Relaxed structures from a DFT study of Cl substituting for Ni at the Σ5 (210)[001] symmetric tilt grain boundary in fluorite NiSi2

They can include metastable forms and reference structures, such as a clean host or a free molecule. Learned potentials proposed many of the starting structures, and made any amorphous part.

A slab (ClNi83Si168), relaxed in r2SCAN with the first 42 atoms held:
252
Lattice="10.7722 0 0 5.3861 12.0437 0 0 0 38.74" pbc="T T F"
Si 4.012 5.509 17.195
Si 6.872 5.541 17.186
Si 9.374 5.605 17.165
Si 12.158 5.59 17.237
Si 12.091 11.531 17.195
Si 6.681 11.626 17.165
Si 9.465 11.612 17.237
Si 14.951 11.562 17.186
Ni 5.518 3.776 17.561
Ni 10.69 3.77 17.592
Ni 7.997 9.792 17.592
Ni 13.597 9.798 17.561
Si 9.658 1.778 18.172
Si 6.965 7.8 18.172
Si 6.601 1.78 18.279
Si 3.908 7.803 18.279
Si 2.777 2.06 18.673
Si 10.856 8.082 18.673
Si 12.164 4.05 19.293
Si 4.039 4.059 19.288
Ni 2.717 5.968 19.281
Si 9.471 10.072 19.293
Si 12.118 10.081 19.288
Ni 10.796 11.989 19.281
Si 9.286 4.133 19.361
Si 6.593 10.155 19.361
Si 6.804 3.947 19.474
Si 14.883 9.969 19.474
Ni 10.624 0.05 19.753
Ni 7.931 6.073 19.753
Si 1.223 1.742 20.458
Si 4.324 1.721 20.476
Ni 6.716 1.801 20.549
Si 9.167 1.834 20.487
Si 12.403 7.743 20.476
Ni 4.023 7.823 20.549
Si 9.302 7.764 20.458
Si 6.474 7.856 20.487
Ni 10.736 3.636 21.116
Ni 8.043 9.658 21.116
Ni 5.267 3.76 21.173
Ni 13.346 9.782 21.173
Cl 2.067 1.429 4.731
Si 9.648 1.827 6.515
Si 6.726 7.76 6.491
Si 1.272 1.805 6.612
Si 9.098 8.126 6.791
Ni 8.087 6.026 7.124
Ni 5.449 11.863 7.173
Si 9.44 4.153 7.514
Si 7.032 10.104 7.459
Si 4.215 4.099 7.59
Si 6.691 4.194 7.569
Si 14.63 10.182 7.566
Ni 9.506 10.201 7.698
Si 12.141 10.232 7.653
Ni 2.811 2.326 8.204
Ni 8.047 2.336 8.175
Ni 10.919 8.328 8.205
Ni 5.268 8.359 8.158
Si 3.94 6.462 8.524
Si 4.098 0.426 8.565
Si 6.685 0.512 8.623
Si 9.402 0.536 8.748
Si 12.207 6.522 8.672
Si 1.439 0.558 8.783
Si 6.679 6.59 8.772
Si 9.532 6.575 8.755
Ni 10.797 4.784 9.398
Ni 5.418 4.815 9.517
Ni 8.056 10.812 9.507
Ni 13.448 10.851 9.536
Si 1.393 3.01 9.858
Si 6.739 2.979 9.915
Si 9.45 2.996 9.889
Si 6.7 9 9.88
Si 9.476 9.047 9.856
Si 14.798 9.032 9.92
Si 4.065 3.003 9.953
Si 12.164 8.982 9.957
Ni 5.386 1.17 10.514
Ni 8.106 7.232 10.542
Ni 10.786 1.202 10.551
Ni 13.517 7.196 10.557
Si 9.451 5.415 11.12
Si 12.152 5.418 11.115
Si 4.052 5.424 11.176
Si 6.773 5.443 11.185
Si 6.732 11.448 11.177
Si 9.451 11.443 11.159
Si 12.104 11.466 11.194
Si 14.835 11.461 11.183
Ni 8.102 3.61 11.737
Ni 2.709 3.631 11.8
Ni 5.4 9.635 11.751
Ni 10.801 9.635 11.787
Si 1.359 1.841 12.309
Si 4.058 1.812 12.297
Si 6.743 1.805 12.292
Si 9.445 1.822 12.323
Si 4.067 7.825 12.316
Si 6.753 7.844 12.312
Si 12.151 7.826 12.317
Si 9.436 7.854 12.315
Ni 10.793 6.054 12.931
Ni 2.716 0.045 12.962
Ni 8.088 0.04 12.978
Ni 5.406 6.052 12.979
Si 6.748 4.247 13.516
Si 9.454 4.259 13.511
Si 6.761 10.284 13.52
Si 14.815 10.272 13.521
Si 4.055 4.251 13.584
Si 12.133 4.259 13.573
Si 9.44 10.276 13.565
Si 12.136 10.266 13.583
Ni 5.411 2.423 14.074
Ni 10.781 2.448 14.098
Ni 13.494 8.444 14.092
Ni 8.081 8.47 14.098
Si 9.427 0.666 14.744
Si 6.739 6.684 14.746
Si 9.457 6.708 14.737
Si 6.755 0.648 14.756
Si 1.378 0.689 14.75
Si 4.039 0.675 14.778
Si 4.067 6.667 14.756
Si 12.116 6.692 14.766
Ni 8.101 4.902 15.273
Ni 5.402 10.925 15.273
Ni 2.701 4.902 15.374
Ni 10.779 10.92 15.368
Si 4.08 3.056 15.938
Si 6.773 3.056 15.856
Si 9.424 3.096 15.857
Si 4.082 9.077 15.862
Si 6.728 9.119 15.858
Si 12.158 9.078 15.944
Si 12.107 3.089 15.953
Si 9.411 9.108 15.953
Ni 10.767 7.326 16.548
Ni 2.689 1.306 16.556
Ni 8.096 1.274 16.566
Ni 5.405 7.293 16.567
Si 12.157 5.449 21.507
Si 4.002 5.647 21.487
Si 9.464 11.471 21.508
Si 12.081 11.669 21.487
Si 9.384 5.471 21.585
Si 6.69 11.493 21.585
Si 6.712 5.463 21.666
Si 14.791 11.485 21.666
Ni 2.716 1.215 22.197
Ni 10.795 7.237 22.195
Ni 8.157 1.229 22.425
Ni 5.464 7.25 22.424
Si 1.356 3.011 22.842
Si 6.722 3.005 22.783
Si 9.435 9.033 22.842
Si 14.801 9.026 22.782
Si 4.016 3.032 22.876
Si 9.463 3.026 22.934
Si 6.77 9.048 22.933
Si 12.095 9.054 22.876
Ni 8.104 4.832 23.442
Ni 2.672 4.867 23.363
Ni 5.411 10.853 23.442
Ni 10.752 10.889 23.364
Si 1.389 0.596 24.016
Si 4.038 0.619 24.006
Si 9.468 6.618 24.016
Si 12.117 6.641 24.006
Si 6.736 0.591 24.079
Si 9.473 0.591 24.109
Si 4.043 6.613 24.078
Si 6.78 6.613 24.109
Ni 5.387 2.394 24.643
Ni 13.466 8.416 24.643
Ni 10.85 2.388 24.69
Ni 8.157 8.411 24.691
Si 4.048 4.213 25.195
Si 6.739 4.181 25.232
Si 9.46 4.191 25.241
Si 12.16 4.219 25.22
Si 6.767 10.213 25.241
Si 9.467 10.241 25.221
Si 12.128 10.235 25.195
Si 14.818 10.203 25.232
Ni 10.803 6.004 25.789
Ni 8.11 12.026 25.79
Ni 5.392 5.978 25.869
Ni 13.472 12 25.869
Si 4.072 1.769 26.445
Si 12.151 7.791 26.445
Si 1.395 1.757 26.468
Si 6.737 1.776 26.458
Si 9.444 1.756 26.452
Si 4.043 7.798 26.458
Si 6.75 7.778 26.452
Si 9.474 7.779 26.468
Ni 2.746 3.577 27.003
Ni 8.096 3.551 27.009
Ni 5.402 9.572 27.009
Ni 10.825 9.598 27.003
Si 9.423 5.381 27.587
Si 12.162 5.386 27.581
Si 6.73 11.403 27.587
Si 9.469 11.408 27.581
Si 6.748 5.339 27.677
Si 4.068 5.363 27.678
Si 12.148 11.384 27.678
Si 14.828 11.361 27.678
Ni 10.785 1.12 28.191
Ni 5.409 1.159 28.22
Ni 8.091 7.142 28.191
Ni 13.487 7.181 28.22
Si 1.337 2.936 28.802
Si 9.416 8.958 28.802
Si 4.051 2.943 28.889
Si 9.451 2.912 28.853
Si 6.758 8.934 28.853
Si 12.13 8.965 28.889
Si 6.77 2.967 28.96
Si 4.077 8.989 28.96
Ni 10.787 4.751 29.221
Ni 8.094 10.773 29.221
Ni 5.402 4.742 29.411
Ni 13.481 10.764 29.411
Si 3.984 0.49 29.995
Si 6.826 0.529 30.021
Si 12.063 6.512 29.995
Si 4.131 6.551 30.021
Si 9.498 0.49 30.105
Si 6.805 6.512 30.104
Si 1.238 0.383 30.212
Si 9.317 6.404 30.211
Ni 2.581 2.253 30.549
Ni 10.66 8.275 30.549
Ni 8.193 2.323 30.626
Ni 5.5 8.344 30.626
Si 9.596 4.1 31.178
Si 12.042 4.114 31.161
Si 6.903 10.121 31.179
Si 9.349 10.136 31.161
Si 4.047 4.04 31.254
Si 12.126 10.062 31.253
Ni 2.7 5.903 31.626
Ni 10.779 11.925 31.625
Si 6.528 1.872 32.074
Si 3.834 7.894 32.074
Si 4.155 1.774 32.236
Si 12.234 7.796 32.236

A slab (ClNi83Si168), relaxed in r2SCAN with the first 42 atoms held:
252
Lattice="10.7722 0 0 5.3861 12.0437 0 0 0 38.74" pbc="T T F"
Si 4.012 5.509 17.195
Si 6.872 5.541 17.186
Si 9.374 5.605 17.165
Si 12.158 5.59 17.237
Si 12.091 11.531 17.195
Si 6.681 11.626 17.165
Si 9.465 11.612 17.237
Si 14.951 11.562 17.186
Ni 5.518 3.776 17.561
Ni 10.69 3.77 17.592
Ni 7.997 9.792 17.592
Ni 13.597 9.798 17.561
Si 9.658 1.778 18.172
Si 6.965 7.8 18.172
Si 6.601 1.78 18.279
Si 3.908 7.803 18.279
Si 2.777 2.06 18.673
Si 10.856 8.082 18.673
Si 12.164 4.05 19.293
Si 4.039 4.059 19.288
Ni 2.717 5.968 19.281
Si 9.471 10.072 19.293
Si 12.118 10.081 19.288
Ni 10.796 11.989 19.281
Si 9.286 4.133 19.361
Si 6.593 10.155 19.361
Si 6.804 3.947 19.474
Si 14.883 9.969 19.474
Ni 10.624 0.05 19.753
Ni 7.931 6.073 19.753
Si 1.223 1.742 20.458
Si 4.324 1.721 20.476
Ni 6.716 1.801 20.549
Si 9.167 1.834 20.487
Si 12.403 7.743 20.476
Ni 4.023 7.823 20.549
Si 9.302 7.764 20.458
Si 6.474 7.856 20.487
Ni 10.736 3.636 21.116
Ni 8.043 9.658 21.116
Ni 5.267 3.76 21.173
Ni 13.346 9.782 21.173
Cl 10.577 4.025 5.817
Si 9.269 1.292 6.445
Si 1.565 1.352 6.501
Si 6.674 7.793 6.452
Si 9.03 8.17 6.825
Ni 5.439 11.863 7.102
Ni 8.004 6.079 7.161
Si 7.061 10.089 7.449
Si 6.667 4.2 7.539
Si 14.588 10.187 7.549
Si 4.191 4.091 7.564
Si 9.366 4.249 7.562
Ni 9.519 10.225 7.712
Si 12.115 10.259 7.662
Ni 2.836 2.248 8.148
Ni 8.112 2.348 8.101
Ni 10.899 8.328 8.216
Ni 5.232 8.397 8.159
Si 3.93 6.469 8.536
Si 4.123 0.392 8.572
Si 6.709 0.531 8.623
Si 12.194 6.519 8.671
Si 9.535 6.557 8.726
Si 9.445 0.517 8.805
Si 1.375 0.573 8.832
Si 6.609 6.627 8.782
Ni 10.786 4.766 9.4
Ni 5.401 4.803 9.498
Ni 8.031 10.816 9.515
Ni 13.446 10.863 9.547
Si 1.405 2.994 9.818
Si 4.055 2.986 9.917
Si 6.771 2.983 9.881
Si 9.454 2.983 9.907
Si 6.683 9 9.883
Si 14.785 9.041 9.936
Si 9.462 9.059 9.87
Si 12.156 8.992 9.96
Ni 5.399 1.179 10.501
Ni 8.099 7.222 10.52
Ni 10.773 1.204 10.588
Ni 13.51 7.2 10.559
Si 9.446 5.415 11.119
Si 12.144 5.417 11.108
Si 4.043 5.422 11.167
Si 6.763 5.434 11.166
Si 6.727 11.449 11.191
Si 9.452 11.446 11.154
Si 12.1 11.464 11.207
Si 14.826 11.452 11.21
Ni 8.092 3.613 11.744
Ni 2.702 3.623 11.773
Ni 5.398 9.634 11.76
Ni 10.795 9.636 11.794
Si 1.358 1.846 12.323
Si 4.062 1.815 12.286
Si 6.74 1.807 12.289
Si 9.437 1.829 12.342
Si 4.06 7.824 12.317
Si 6.753 7.839 12.308
Si 9.429 7.848 12.304
Si 12.148 7.828 12.319
Ni 10.791 6.055 12.929
Ni 2.721 0.05 12.958
Ni 8.082 0.041 12.988
Ni 5.403 6.049 12.967
Si 6.741 4.247 13.519
Si 9.452 4.261 13.509
Si 6.765 10.285 13.525
Si 14.812 10.27 13.533
Si 4.049 4.247 13.566
Si 12.132 4.258 13.563
Si 9.438 10.277 13.569
Si 12.131 10.264 13.588
Ni 5.406 2.422 14.072
Ni 10.779 2.453 14.107
Ni 13.491 8.444 14.097
Ni 8.081 8.466 14.095
Si 1.379 0.692 14.749
Si 9.428 0.667 14.749
Si 6.735 6.68 14.741
Si 9.457 6.708 14.737
Si 6.749 0.65 14.762
Si 4.039 0.675 14.778
Si 4.066 6.666 14.752
Si 12.114 6.691 14.765
Ni 8.1 4.902 15.272
Ni 5.405 10.926 15.276
Ni 2.703 4.901 15.366
Ni 10.777 10.918 15.373
Si 4.077 3.057 15.938
Si 6.771 3.056 15.854
Si 9.422 3.098 15.86
Si 4.082 9.076 15.865
Si 6.729 9.116 15.858
Si 12.157 9.075 15.948
Si 12.108 3.091 15.955
Si 9.409 9.105 15.952
Ni 10.767 7.324 16.549
Ni 2.688 1.306 16.556
Ni 8.094 1.274 16.568
Ni 5.406 7.292 16.564
Si 12.157 5.448 21.507
Si 4.002 5.647 21.487
Si 9.464 11.471 21.507
Si 12.081 11.669 21.487
Si 9.383 5.471 21.585
Si 6.691 11.494 21.585
Si 6.712 5.463 21.666
Si 14.791 11.485 21.666
Ni 2.716 1.216 22.196
Ni 10.795 7.237 22.196
Ni 8.157 1.229 22.425
Ni 5.464 7.251 22.424
Si 1.356 3.011 22.842
Si 6.722 3.005 22.783
Si 9.435 9.033 22.842
Si 14.801 9.027 22.782
Si 4.016 3.033 22.877
Si 9.463 3.027 22.934
Si 6.77 9.048 22.933
Si 12.095 9.055 22.877
Ni 8.104 4.832 23.442
Ni 2.672 4.867 23.364
Ni 5.411 10.853 23.442
Ni 10.752 10.889 23.364
Si 1.389 0.596 24.016
Si 4.038 0.62 24.006
Si 9.468 6.618 24.016
Si 12.117 6.642 24.006
Si 6.736 0.591 24.079
Si 9.473 0.591 24.109
Si 4.043 6.613 24.078
Si 6.78 6.614 24.109
Ni 5.387 2.395 24.643
Ni 13.466 8.417 24.643
Ni 10.85 2.389 24.69
Ni 8.158 8.411 24.69
Si 4.048 4.213 25.195
Si 6.739 4.181 25.232
Si 9.46 4.191 25.241
Si 12.16 4.219 25.22
Si 6.767 10.213 25.241
Si 9.467 10.241 25.22
Si 12.128 10.235 25.195
Si 14.818 10.203 25.232
Ni 10.803 6.004 25.789
Ni 8.11 12.026 25.789
Ni 5.392 5.979 25.869
Ni 13.472 12.001 25.869
Si 4.072 1.769 26.445
Si 12.151 7.791 26.445
Si 1.395 1.757 26.468
Si 6.737 1.777 26.458
Si 9.444 1.756 26.452
Si 4.044 7.798 26.458
Si 6.75 7.778 26.451
Si 9.474 7.779 26.468
Ni 2.746 3.577 27.003
Ni 8.096 3.551 27.009
Ni 5.403 9.573 27.009
Ni 10.825 9.599 27.003
Si 9.424 5.381 27.587
Si 12.162 5.386 27.581
Si 6.731 11.403 27.587
Si 9.469 11.408 27.581
Si 6.748 5.34 27.677
Si 4.069 5.363 27.678
Si 12.148 11.385 27.678
Si 14.828 11.361 27.677
Ni 10.785 1.12 28.191
Ni 5.409 1.159 28.22
Ni 8.091 7.142 28.191
Ni 13.488 7.181 28.22
Si 1.337 2.936 28.802
Si 9.416 8.958 28.802
Si 4.051 2.944 28.889
Si 9.451 2.913 28.852
Si 6.758 8.935 28.852
Si 12.13 8.966 28.889
Si 6.77 2.967 28.96
Si 4.077 8.989 28.96
Ni 10.787 4.752 29.221
Ni 8.095 10.773 29.221
Ni 5.402 4.742 29.411
Ni 13.481 10.764 29.411
Si 3.985 0.49 29.995
Si 6.825 0.529 30.021
Si 12.064 6.512 29.995
Si 4.132 6.551 30.021
Si 9.498 0.491 30.105
Si 6.805 6.513 30.104
Si 1.238 0.382 30.211
Si 9.317 6.404 30.211
Ni 2.581 2.253 30.549
Ni 10.66 8.275 30.549
Ni 8.193 2.323 30.626
Ni 5.5 8.345 30.626
Si 9.596 4.1 31.179
Si 12.043 4.114 31.161
Si 6.903 10.122 31.179
Si 9.35 10.136 31.161
Si 4.047 4.04 31.254
Si 12.127 10.062 31.254
Ni 2.7 5.903 31.626
Ni 10.779 11.925 31.626
Si 6.528 1.871 32.074
Si 3.835 7.894 32.074
Si 4.156 1.775 32.236
Si 12.234 7.796 32.236

A slab (ClNi83Si168), relaxed in r2SCAN with the first 42 atoms held:
252
Lattice="10.7722 0 0 5.3861 12.0437 0 0 0 38.74" pbc="T T F"
Si 4.012 5.509 17.195
Si 6.872 5.541 17.186
Si 9.374 5.605 17.165
Si 12.158 5.59 17.237
Si 12.091 11.531 17.195
Si 6.681 11.626 17.165
Si 9.465 11.612 17.237
Si 14.951 11.562 17.186
Ni 5.518 3.776 17.561
Ni 10.69 3.77 17.592
Ni 7.997 9.792 17.592
Ni 13.597 9.798 17.561
Si 9.658 1.778 18.172
Si 6.965 7.8 18.172
Si 6.601 1.78 18.279
Si 3.908 7.803 18.279
Si 2.777 2.06 18.673
Si 10.856 8.082 18.673
Si 12.164 4.05 19.293
Si 4.039 4.059 19.288
Ni 2.717 5.968 19.281
Si 9.471 10.072 19.293
Si 12.118 10.081 19.288
Ni 10.796 11.989 19.281
Si 9.286 4.133 19.361
Si 6.593 10.155 19.361
Si 6.804 3.947 19.474
Si 14.883 9.969 19.474
Ni 10.624 0.05 19.753
Ni 7.931 6.073 19.753
Si 1.223 1.742 20.458
Si 4.324 1.721 20.476
Ni 6.716 1.801 20.549
Si 9.167 1.834 20.487
Si 12.403 7.743 20.476
Ni 4.023 7.823 20.549
Si 9.302 7.764 20.458
Si 6.474 7.856 20.487
Ni 10.736 3.636 21.116
Ni 8.043 9.658 21.116
Ni 5.267 3.76 21.173
Ni 13.346 9.782 21.173
Si 9.515 1.737 6.506
Si 6.826 7.761 6.509
Si 1.118 2.019 6.764
Si 9.203 8.036 6.762
Ni 8.139 5.952 7.136
Ni 5.444 11.976 7.136
Si 9.7 4.134 7.477
Si 6.623 4.195 7.548
Si 7.004 10.158 7.478
Si 14.703 10.217 7.548
Si 4.099 4.177 7.63
Si 12.18 10.199 7.63
Ni 12.176 4.111 7.699
Ni 9.478 10.13 7.697
Ni 8.035 2.37 8.142
Ni 5.343 8.392 8.143
Ni 2.886 2.252 8.202
Ni 10.967 8.275 8.202
Si 4.14 0.368 8.549
Si 6.697 0.51 8.589
Si 12.219 6.391 8.55
Si 4.004 6.533 8.59
Si 1.441 0.54 8.798
Si 9.408 0.558 8.764
Si 6.715 6.578 8.764
Si 9.521 6.562 8.798
Ni 5.393 4.839 9.512
Ni 10.762 4.781 9.515
Ni 8.069 10.803 9.515
Ni 13.473 10.861 9.513
Si 1.409 3.006 9.842
Si 9.488 9.027 9.841
Si 6.737 3.006 9.899
Si 9.412 2.983 9.893
Si 4.045 9.028 9.899
Si 6.719 9.005 9.894
Si 4.093 2.991 9.951
Si 12.173 9.013 9.951
Ni 5.423 1.168 10.507
Ni 13.502 7.19 10.507
Ni 10.792 1.21 10.558
Ni 8.099 7.231 10.558
Si 4.044 5.434 11.184
Si 6.76 5.442 11.184
Si 9.428 5.426 11.174
Si 12.161 5.429 11.154
Si 6.735 11.448 11.174
Si 9.467 11.45 11.154
Si 12.123 11.455 11.184
Si 14.84 11.464 11.184
Ni 8.085 3.612 11.747
Ni 5.392 9.634 11.748
Ni 2.723 3.62 11.784
Ni 10.802 9.642 11.784
Si 1.362 1.839 12.322
Si 4.072 1.802 12.291
Si 6.748 1.8 12.296
Si 9.443 1.827 12.322
Si 4.055 7.822 12.296
Si 6.75 7.848 12.322
Si 12.151 7.824 12.291
Si 9.441 7.861 12.321
Ni 2.72 0.042 12.957
Ni 8.092 0.036 12.978
Ni 5.399 6.057 12.977
Ni 10.799 6.064 12.956
Si 6.737 4.248 13.523
Si 9.454 4.26 13.516
Si 6.761 10.282 13.517
Si 14.816 10.27 13.523
Si 4.058 4.247 13.581
Si 12.137 4.255 13.565
Si 9.444 10.277 13.565
Si 12.136 10.269 13.581
Ni 5.41 2.418 14.076
Ni 10.777 2.451 14.102
Ni 13.489 8.44 14.076
Ni 8.084 8.473 14.102
Si 1.378 0.69 14.746
Si 9.43 0.666 14.745
Si 6.737 6.687 14.745
Si 9.457 6.712 14.746
Si 6.757 0.646 14.756
Si 4.039 0.672 14.777
Si 4.064 6.668 14.755
Si 12.118 6.694 14.777
Ni 8.098 4.904 15.271
Ni 5.404 10.925 15.271
Ni 2.702 4.897 15.369
Ni 10.781 10.919 15.37
Si 4.079 3.053 15.941
Si 6.773 3.056 15.857
Si 9.422 3.098 15.859
Si 4.08 9.077 15.856
Si 6.729 9.12 15.859
Si 12.158 9.075 15.94
Si 12.106 3.087 15.955
Si 9.412 9.109 15.955
Ni 2.688 1.305 16.554
Ni 8.096 1.273 16.565
Ni 5.403 7.295 16.565
Ni 10.767 7.327 16.554
Si 12.155 5.45 21.513
Si 4.002 5.648 21.488
Si 9.463 11.471 21.507
Si 12.083 11.672 21.484
Si 9.383 5.472 21.587
Si 6.69 11.493 21.586
Si 6.709 5.465 21.665
Si 14.791 11.486 21.666
Ni 2.715 1.218 22.195
Ni 10.796 7.24 22.189
Ni 8.16 1.231 22.423
Ni 5.461 7.25 22.43
Si 1.356 3.015 22.846
Si 6.723 3.007 22.782
Si 9.436 9.034 22.839
Si 14.799 9.028 22.789
Si 4.016 3.036 22.878
Si 9.461 3.03 22.936
Si 6.766 9.052 22.929
Si 12.097 9.053 22.881
Ni 8.098 4.834 23.439
Ni 2.675 4.87 23.369
Ni 5.411 10.857 23.441
Ni 10.756 10.892 23.358
Si 1.386 0.603 24.017
Si 4.039 0.622 24.005
Si 9.463 6.62 24.007
Si 12.113 6.644 24.003
Si 6.74 0.593 24.076
Si 9.477 0.598 24.109
Si 4.046 6.613 24.089
Si 6.774 6.612 24.119
Ni 5.391 2.398 24.645
Ni 10.848 2.397 24.694
Ni 8.153 8.414 24.677
Ni 13.464 8.414 24.659
Si 4.051 4.217 25.197
Si 6.739 4.187 25.236
Si 9.451 4.195 25.245
Si 12.159 4.226 25.229
Si 6.764 10.213 25.24
Si 9.466 10.24 25.209
Si 12.131 10.243 25.193
Si 14.818 10.206 25.229
Ni 10.793 6.005 25.768
Ni 8.107 12.024 25.785
Ni 5.391 5.979 25.896
Ni 13.482 12.009 25.868
Si 4.069 1.767 26.438
Si 6.752 7.79 26.442
Si 1.403 1.766 26.465
Si 6.741 1.775 26.455
Si 9.451 1.768 26.463
Si 4.034 7.795 26.474
Si 9.463 7.777 26.459
Si 12.141 7.771 26.46
Ni 2.751 3.576 26.991
Ni 8.089 3.562 27.018
Ni 5.398 9.577 27.007
Ni 10.82 9.597 26.983
Si 9.433 5.401 27.587
Si 12.144 5.382 27.588
Si 6.739 11.404 27.593
Si 9.465 11.394 27.568
Si 6.722 5.335 27.727
Si 4.072 5.352 27.707
Si 12.148 11.378 27.66
Si 14.851 11.392 27.675
Ni 5.406 1.145 28.21
Ni 10.82 1.153 28.203
Ni 8.073 7.152 28.177
Ni 13.465 7.163 28.251
Si 1.375 2.969 28.847
Si 9.439 8.931 28.802
Si 4.034 2.933 28.857
Si 9.448 2.916 28.868
Si 6.771 2.955 28.929
Si 6.744 8.934 28.856
Si 4.068 8.977 28.912
Si 12.137 8.978 28.854
Ni 10.773 4.758 29.224
Ni 8.105 10.76 29.231
Ni 13.503 10.782 29.383
Ni 5.377 4.702 29.502
Si 3.966 0.5 29.969
Si 6.83 0.527 30.019
Si 4.095 6.513 30.047
Si 9.512 0.509 30.094
Si 6.827 6.518 30.112
Si 1.272 0.418 30.24
Si 9.285 6.412 30.205
Si 12.405 6.471 30.389
Ni 10.718 8.187 30.509
Ni 2.662 2.35 30.638
Ni 8.168 2.325 30.626
Ni 5.457 8.33 30.612
Si 12.014 4.149 31.146
Si 9.36 10.069 31.145
Si 9.575 4.127 31.163
Si 12.111 10.05 31.175
Si 6.897 10.114 31.186
Si 4.611 3.653 31.4
Ni 10.76 11.865 31.579
Si 14.407 8.173 31.844
Si 6.408 1.908 32.05
Si 4.017 1.462 32.289
Si 12.185 7.968 32.411
Cl 4.371 4.854 33.109
